Relaxed surfaces of PoCs4Rb4 (I4/m)

Miller indices refer to the conventional cell with roughly a = 18.0 Å, c = 5.0 Å. A slab's termination, or an adsorbate's site, needn't be the most stable one. Unless it was free, the lattice is the bulk crystal's, which may come from another functional.

A (100) slab (8 Cs, 2 Po and 8 Rb atoms), relaxed in r2SCAN:
18
Lattice="5.0427 0 0 0 18.0149 0 0 0 30.638" pbc="T T F"
Rb 0 1.546 8.233
Cs 0 10.715 8.422
Cs 0 6.424 9.243
Rb 2.521 15.386 9.213
Po 2.521 8.976 10.796
Rb 2.521 2.633 12.432
Cs 0 11.533 12.56
Cs 0 7.319 13.396
Rb 0 16.387 13.415
Cs 2.521 1.688 17.242
Rb 2.521 10.636 17.224
Cs 2.521 15.489 18.078
Rb 0 6.375 18.206
Po 0 0.032 19.842
Cs 2.521 2.583 21.395
Rb 0 11.636 21.425
Cs 2.521 16.308 22.216
Rb 2.521 7.461 22.405

A (110) slab (4 Cs, 1 Po and 4 Rb atoms), relaxed in r2SCAN:
9
Lattice="5.0427 0 0 2.5213 12.7385 0 0 0 27.6939" pbc="T T F"
Rb 5.042 3.289 8.253
Rb 2.521 7.121 10.533
Cs 5.042 12.044 10.933
Cs 2.521 2.958 13.143
Po 0 0 13.847
Cs 5.043 9.781 14.551
Cs 2.522 0.695 16.761
Rb 5.043 5.617 17.161
Rb 2.522 9.45 19.441

A (310) slab (12 Cs, 3 Po and 12 Rb atoms), relaxed in r2SCAN:
27
Lattice="5.0427 0 0 2.5213 28.4841 0 0 0 32.553" pbc="T T F"
Cs 2.521 20.572 8.481
Cs 2.521 24.984 8.964
Rb 2.521 10.991 9.754
Rb 5.042 15.768 9.763
Rb 5.042 6.003 10.554
Po 5.042 22.527 10.695
Rb 2.521 1.215 11.035
Cs 2.521 20.08 12.683
Cs 2.521 24.456 13.079
Cs 5.043 9.445 14.047
Cs 5.042 13.746 14.292
Rb 2.521 4.72 14.994
Rb 5.043 0.278 15.324
Po 2.521 11.394 16.276
Rb 5.042 22.509 17.229
Rb 2.521 18.068 17.559
Cs 5.043 9.042 18.261
Cs 5.043 13.342 18.506
Cs 5.043 26.815 19.474
Cs 2.522 2.707 19.87
Rb 2.521 21.572 21.518
Po 5.043 0.26 21.858
Rb 5.043 16.784 21.999
Rb 5.043 7.02 22.79
Rb 2.522 11.796 22.799
Cs 5.043 26.287 23.589
Cs 2.522 2.215 24.072

A (130) slab (12 Cs, 3 Po and 12 Rb atoms), relaxed in r2SCAN with the first 11 atoms held:
27
Lattice="5.0427 0 0 2.5213 28.4841 0 0 0 32.124" pbc="T T F"
Rb 2.521 0.154 12.54
Cs 2.521 14.171 13.887
Rb 2.521 9.25 14.53
Po 5.043 17.09 14.684
Rb 2.521 24.931 14.838
Cs 2.521 20.01 15.481
Rb 5.043 5.543 16.828
Cs 2.521 0.797 17.461
Cs 2.521 16.293 17.604
Rb 5.043 11.547 18.237
Cs 5.043 25.564 19.584
Cs 5.043 3.105 8.024
Rb 2.521 26.397 8.85
Cs 5.043 8.12 9.317
Rb 5.043 13.216 9.508
Po 2.521 5.363 9.572
Rb 5.043 22.693 11.133
Cs 2.521 17.831 11.772
Cs 5.043 4.691 12.326
Rb 5.043 20.785 19.91
Po 5.043 0.045 20.477
Rb 2.521 8.086 20.714
Cs 2.521 2.962 21.116
Cs 5.043 12.821 22.793
Rb 2.522 17.527 22.798
Cs 5.043 27.547 23.262
Rb 2.521 22.661 23.87
